Relaxed structures: Fm-3m KF(100) on Pnma CsPbBr3(010)

5 cells of KF(100) on 1 of CsPbBr3(010), with [031] along [001]; the film is strained by +1.0% and −4.9% in the plane and +0.9% along its normal. The learned potential PET-MAD placed the film on the substrate, for up to three pairs of terminations. DFT then relaxed up to 6 Å on each side of the interface, with the rest of the substrate held and the rest of the film rigid, and the same atoms of each slab alone.

The interface (24 Br, 8 Cs, 35 F, 35 K and 8 Pb atoms), relaxed in r2SCAN+rVV10:
110
Lattice="7.9385 0 0 0 8.429 0 0 0 53.76" pbc="T T F"
Br 0.334 0.029 6.937
Br 3.622 4.257 6.942
Cs 7.91 3.66 7.224
Cs 4.011 7.874 7.224
Br 5.485 1.664 9.543
Br 6.424 5.88 9.546
Pb 3.96 4.213 9.864
Pb 0.011 8.424 9.86
Br 1.503 2.573 10.334
Br 2.468 6.785 10.333
Cs 3.791 0.582 12.896
Br 4.482 4.184 12.896
Cs 0.179 4.796 12.896
Br 7.426 8.398 12.896
Br 1.507 2.561 15.427
Br 2.463 6.776 15.427
Pb 0 0 15.835
Pb 3.969 4.215 15.835
Br 5.476 1.653 16.243
Br 6.432 5.868 16.243
Br 0.513 0.031 18.774
Cs 7.76 3.633 18.774
Br 3.457 4.245 18.774
Cs 4.148 7.847 18.774
Br 5.476 1.653 21.305
Br 6.432 5.868 21.305
Pb 0 0 21.713
Pb 3.969 4.215 21.713
Br 1.507 2.561 22.122
Br 2.463 6.776 22.122
Cs 3.817 0.608 24.592
Cs 0.094 4.774 24.588
Br 4.384 4.188 24.684
Br 7.454 8.415 24.683
Br 2.379 6.745 26.967
Br 1.425 2.551 27.182
Pb 3.794 4.264 27.625
Pb 7.925 8.394 27.651
Br 6.418 5.766 27.826
Br 5.329 1.53 27.94
F 2.977 4.797 29.893
F 0.966 8.296 29.934
K 3.745 7.575 29.984
K 1.954 2.339 30.508
K 0.384 5.694 30.524
K 6.633 0.773 30.946
K 5.271 4.061 30.869
F 7.619 3.224 31.016
F 5.935 6.666 31.007
F 4.237 1.538 31.065
F 1.971 2.402 33.447
F 0.435 5.818 33.355
F 6.78 0.729 33.542
K 4.334 1.494 33.55
K 7.548 3.281 33.541
F 5.134 4.068 33.505
K 2.773 4.907 33.478
K 5.936 6.621 33.508
F 3.517 7.386 33.539
K 1.213 8.315 33.458
K 6.743 0.71 36.159
F 4.361 1.553 36.159
K 1.98 2.396 36.159
F 7.537 3.239 36.159
K 5.155 4.082 36.159
F 2.774 4.925 36.159
K 0.392 5.768 36.159
F 5.949 6.61 36.159
K 3.567 7.453 36.159
F 1.186 8.296 36.159
F 6.743 0.71 38.822
K 4.361 1.553 38.822
F 1.98 2.396 38.822
K 7.537 3.239 38.822
F 5.155 4.082 38.822
K 2.774 4.925 38.822
F 0.392 5.768 38.822
K 5.949 6.61 38.822
F 3.567 7.453 38.822
K 1.186 8.296 38.822
K 6.743 0.71 41.485
F 4.361 1.553 41.485
K 1.98 2.396 41.485
F 7.537 3.239 41.485
K 5.155 4.082 41.485
F 2.774 4.925 41.485
K 0.392 5.768 41.485
F 5.949 6.61 41.485
K 3.567 7.453 41.485
F 1.186 8.296 41.485
K 4.37 1.561 44.149
K 7.545 3.247 44.149
K 2.782 4.933 44.149
K 5.958 6.619 44.149
K 1.195 8.305 44.149
F 6.748 0.713 44.159
F 1.985 2.399 44.159
F 5.161 4.084 44.159
F 0.398 5.77 44.159
F 3.573 7.456 44.159
K 6.743 0.711 46.816
F 4.36 1.552 46.794
K 1.98 2.397 46.816
F 7.535 3.238 46.794
K 5.155 4.082 46.816
F 2.772 4.924 46.794
K 0.392 5.768 46.816
F 5.947 6.61 46.794
K 3.567 7.454 46.816
F 1.184 8.295 46.794

The strained slab of Fm-3m KF(100) alone (35 F and 35 K atoms), relaxed in r2SCAN+rVV10:
70
Lattice="7.9385 0 0 0 8.429 0 0 0 30.24" pbc="T T F"
K 6.732 0.72 7.127
F 4.351 1.563 7.143
K 1.969 2.406 7.127
F 7.526 3.249 7.143
K 5.145 4.092 7.127
F 2.763 4.934 7.143
K 0.382 5.778 7.127
F 5.938 6.62 7.143
K 3.557 7.463 7.127
F 1.175 8.306 7.143
F 6.732 0.72 9.789
K 4.351 1.563 9.795
F 1.969 2.406 9.789
K 7.526 3.249 9.795
F 5.144 4.092 9.789
K 2.763 4.935 9.795
F 0.381 5.778 9.789
K 5.939 6.62 9.795
F 3.557 7.463 9.789
K 1.176 8.306 9.795
K 6.733 0.72 12.457
F 4.351 1.563 12.457
K 1.97 2.406 12.457
F 7.527 3.248 12.457
K 5.145 4.091 12.457
F 2.764 4.934 12.457
K 0.382 5.777 12.457
F 5.939 6.62 12.457
K 3.557 7.463 12.457
F 1.176 8.306 12.457
F 6.733 0.72 15.12
K 4.351 1.563 15.12
F 1.97 2.406 15.12
K 7.527 3.248 15.12
F 5.145 4.091 15.12
K 2.764 4.934 15.12
F 0.382 5.777 15.12
K 5.939 6.62 15.12
F 3.557 7.463 15.12
K 1.176 8.306 15.12
K 6.733 0.72 17.782
F 4.351 1.563 17.782
K 1.97 2.406 17.782
F 7.527 3.248 17.782
K 5.145 4.091 17.782
F 2.764 4.934 17.782
K 0.382 5.777 17.782
F 5.939 6.62 17.782
K 3.557 7.463 17.782
F 1.176 8.306 17.782
K 4.36 1.571 20.447
K 7.535 3.257 20.447
K 2.772 4.943 20.447
K 5.948 6.628 20.447
K 1.185 8.314 20.447
F 6.738 0.723 20.456
F 1.975 2.408 20.456
F 5.151 4.094 20.456
F 0.388 5.78 20.456
F 3.563 7.466 20.456
K 6.732 0.721 23.113
F 4.35 1.562 23.091
K 1.969 2.406 23.113
F 7.525 3.248 23.091
K 5.145 4.092 23.113
F 2.762 4.934 23.091
K 0.382 5.778 23.113
F 5.937 6.619 23.091
K 3.557 7.464 23.113
F 1.174 8.305 23.091

The interface (24 Br, 8 Cs, 35 F, 35 K and 8 Pb atoms), relaxed in r2SCAN+rVV10:
110
Lattice="7.9385 0 0 0 8.429 0 0 0 53.76" pbc="T T F"
Br 1.505 2.503 6.958
Br 2.477 6.724 6.958
Pb 3.928 4.142 7.18
Pb 0.044 8.354 7.181
Br 5.606 1.722 7.739
Br 6.309 5.936 7.746
Br 0.515 0.004 10.007
Br 3.457 4.221 10.011
Cs 7.768 3.653 10.057
Cs 4.153 7.87 10.056
Br 5.476 1.653 12.603
Br 6.432 5.868 12.603
Pb 0 0 13.011
Pb 3.969 4.215 13.011
Br 1.507 2.561 13.42
Br 2.463 6.776 13.42
Cs 3.791 0.582 15.95
Br 4.482 4.184 15.95
Cs 0.179 4.796 15.95
Br 7.426 8.398 15.95
Br 1.507 2.561 18.481
Br 2.463 6.776 18.481
Pb 0 0 18.89
Pb 3.969 4.215 18.89
Br 5.476 1.653 19.298
Br 6.432 5.868 19.298
Br 0.513 0.031 21.829
Cs 7.76 3.633 21.829
Br 3.457 4.245 21.829
Cs 4.148 7.847 21.829
Br 6.416 5.864 24.347
Br 5.425 1.663 24.432
Pb 7.87 0.012 24.837
Pb 3.962 4.261 24.826
Br 1.503 2.54 25.127
Br 2.413 6.79 25.182
Cs 0.091 4.715 27.499
Cs 3.619 0.699 27.582
Br 4.326 4.275 27.76
Br 7.498 8.373 27.757
F 0.539 4.287 30.433
F 2.276 0.929 30.552
K 7.729 1.669 30.671
K 2.993 3.49 30.735
K 1.356 6.857 30.7
K 6.044 5.096 30.791
F 5.352 2.532 30.906
K 4.623 0.032 30.984
F 3.706 6.029 30.954
F 6.934 7.562 31.023
K 2.161 0.901 33.403
F 7.744 1.769 33.386
F 2.937 3.417 33.409
K 0.574 4.292 33.365
F 1.378 6.808 33.409
F 4.536 0.064 33.533
K 5.346 2.591 33.493
F 6.138 5.104 33.456
K 3.75 5.948 33.516
K 6.938 7.645 33.541
K 4.544 0.061 36.125
F 2.163 0.904 36.125
K 7.72 1.747 36.125
F 5.338 2.59 36.125
K 2.957 3.432 36.125
F 0.575 4.275 36.125
K 6.132 5.118 36.125
F 3.751 5.961 36.125
K 1.369 6.804 36.125
F 6.926 7.647 36.125
F 4.544 0.061 38.788
K 2.163 0.904 38.788
F 7.72 1.747 38.788
K 5.338 2.59 38.788
F 2.957 3.432 38.788
K 0.575 4.275 38.788
F 6.132 5.118 38.788
K 3.751 5.961 38.788
F 1.369 6.804 38.788
K 6.926 7.647 38.788
K 4.544 0.061 41.45
F 2.163 0.904 41.45
K 7.72 1.747 41.45
F 5.338 2.59 41.45
K 2.957 3.432 41.45
F 0.575 4.275 41.45
K 6.132 5.118 41.45
F 3.751 5.961 41.45
K 1.369 6.804 41.45
F 6.926 7.647 41.45
F 4.55 0.064 44.124
K 2.172 0.912 44.115
F 7.725 1.749 44.124
K 5.347 2.598 44.115
F 2.962 3.435 44.124
K 0.584 4.284 44.115
F 6.138 5.121 44.124
K 3.759 5.969 44.115
F 1.375 6.807 44.124
K 6.935 7.655 44.115
K 4.544 0.062 46.781
F 2.161 0.903 46.759
K 7.72 1.747 46.781
F 5.337 2.589 46.759
K 2.957 3.433 46.781
F 0.574 4.275 46.759
K 6.132 5.119 46.781
F 3.749 5.96 46.759
K 1.369 6.805 46.781
F 6.925 7.646 46.759
